Relaxed point defects in HfSc3Cu8 (P4/mmm)

Each is one defect in a periodic cell, named by the atoms that it adds and removes. Nearby atoms may have rearranged, and its site needn't be the most stable one. Unless it was free, the lattice is the bulk crystal's, which may come from another functional.

One Sc vacancy (Cu32Hf4Sc11), relaxed in r2SCAN:
47
Lattice="-9.2765 0 0 0 -9.2765 0 4.6382 4.6382 8.2733" pbc="T T T"
Hf -9.235 -9.235 0
Hf -4.68 -9.235 0
Sc -2.319 -6.957 0
Hf -9.235 -4.68 0
Hf -4.68 -4.68 0
Sc -6.957 -2.319 0
Sc -2.319 -2.319 0
Cu -4.683 -6.957 1.397
Cu 0.045 -6.957 1.397
Cu -6.957 -4.683 1.397
Cu -2.319 -4.626 1.428
Cu -4.626 -2.319 1.428
Cu -0.012 -2.319 1.428
Cu -6.957 0.045 1.397
Cu -2.319 -0.012 1.428
Cu -6.957 -6.957 2.537
Cu -2.319 -6.957 2.7
Cu -4.638 -4.638 2.683
Cu 0 -4.638 2.683
Cu -6.957 -2.319 2.7
Cu -2.319 -2.319 2.683
Cu -4.638 0 2.683
Cu 0 0 2.683
Sc -4.657 -6.957 4.114
Sc 0.018 -6.957 4.114
Sc -6.957 -4.657 4.114
Sc -6.957 0.018 4.114
Sc -2.319 -4.62 4.159
Sc -4.62 -2.319 4.159
Sc -0.018 -2.319 4.159
Sc -2.319 -0.018 4.159
Cu -4.638 -4.638 5.591
Cu 0 -4.638 5.591
Cu 2.319 -2.319 5.573
Cu -4.638 0 5.591
Cu 0 0 5.591
Cu -2.319 2.319 5.573
Cu 2.319 2.319 5.59
Cu -2.319 -2.319 5.736
Cu 2.319 -4.651 6.845
Cu 2.319 0.012 6.845
Cu -4.651 2.319 6.845
Cu 0.012 2.319 6.845
Cu -2.319 -4.593 6.877
Cu -4.593 -2.319 6.877
Cu -0.045 -2.319 6.877
Cu -2.319 -0.045 6.877

One Hf vacancy (Cu32Hf3Sc12), relaxed in r2SCAN:
47
Lattice="-9.2765 0 0 0 -9.2765 0 4.6382 4.6382 8.2733" pbc="T T T"
Sc -7.017 -7.017 0
Sc -2.26 -7.017 0
Hf -4.638 -4.638 0
Hf 0 -4.638 0
Sc -7.017 -2.26 0
Sc -2.26 -2.26 0
Hf -4.638 0 0
Cu 0 -6.961 1.439
Cu -4.638 -6.949 1.419
Cu -6.949 -4.638 1.419
Cu -2.327 -4.638 1.419
Cu -4.638 -2.327 1.419
Cu 0 -2.315 1.439
Cu -6.961 0 1.439
Cu -2.315 0 1.439
Cu 0 0 2.513
Cu -6.962 -6.962 2.692
Cu -2.314 -6.962 2.692
Cu -4.638 -4.638 2.663
Cu 0 -4.638 2.698
Cu -6.962 -2.314 2.692
Cu -2.314 -2.314 2.692
Cu -4.638 0 2.698
Sc -4.638 -6.933 4.15
Sc -6.933 -4.638 4.15
Sc -2.343 -4.638 4.15
Sc -4.638 -2.343 4.15
Sc 0 -2.295 4.124
Sc -2.295 0 4.124
Sc 2.295 0 4.124
Sc 0 2.295 4.124
Cu 0 -4.638 5.575
Cu -2.324 -2.324 5.582
Cu 2.324 -2.324 5.582
Cu -4.638 0 5.575
Cu 0 0 5.61
Cu -2.324 2.324 5.582
Cu 2.324 2.324 5.582
Cu -4.638 -4.638 5.76
Cu -2.323 -4.638 6.835
Cu 2.323 -4.638 6.835
Cu -4.638 -2.323 6.835
Cu -4.638 2.323 6.835
Cu 0 -2.311 6.854
Cu -2.311 0 6.854
Cu 2.311 0 6.854
Cu 0 2.311 6.854

One Cu vacancy (Cu31Hf4Sc12), relaxed in r2SCAN:
47
Lattice="-9.2765 0 0 0 -9.2765 0 4.6382 4.6382 8.2733" pbc="T T T"
Sc -2.319 -2.319 0.04
Sc -6.957 -6.957 0.285
Cu -4.518 -6.957 1.41
Cu -0.12 -6.957 1.41
Cu -2.319 -4.665 1.421
Cu -6.957 -4.518 1.41
Cu -4.665 -2.319 1.421
Cu 0.027 -2.319 1.421
Cu -6.957 -0.12 1.41
Cu -2.319 0.027 1.421
Cu -2.319 -6.957 2.719
Cu -4.633 -4.633 2.666
Cu -0.006 -4.633 2.666
Cu -6.957 -2.319 2.719
Cu -2.319 -2.319 2.71
Cu -4.633 -0.006 2.666
Cu -0.006 -0.006 2.666
Sc -4.693 -6.957 4.091
Sc 0.055 -6.957 4.091
Sc -6.957 -4.693 4.091
Sc -2.319 -4.636 4.145
Sc -4.636 -2.319 4.145
Sc -0.002 -2.319 4.145
Sc -2.319 -0.002 4.145
Sc -6.957 0.055 4.091
Cu 2.319 -2.319 5.535
Cu -2.319 2.319 5.535
Cu -4.646 -4.646 5.566
Cu 0.008 -4.646 5.566
Cu -2.319 -2.319 5.634
Cu -4.646 0.008 5.566
Cu 0.008 0.008 5.566
Cu 2.319 2.319 5.611
Cu 2.319 -4.651 6.822
Cu 2.319 0.012 6.822
Cu -4.651 2.319 6.822
Cu 0.012 2.319 6.822
Cu -2.319 -4.564 6.869
Cu -4.564 -2.319 6.869
Cu -0.074 -2.319 6.869
Cu -2.319 -0.074 6.869
Sc 2.319 -2.319 8.213
Sc -2.319 2.319 8.213
Hf -4.637 -4.637 8.262
Hf -0.001 -4.637 8.262
Hf -4.637 -0.001 8.262
Hf -0.001 -0.001 8.262
